Relaxed crystal structures

HfTa2B2 (Immm), relaxed in r2SCAN:
{"group": "Immm", "cell": {"a": 3.357, "b": 4.498, "c": 9.693}, "sites": [["Hf", "2a", 0, 0, 0], ["Ta", "4i", 0, 0, 0.3258], ["B", "4j", 0.5, 0, 0.1729]]}
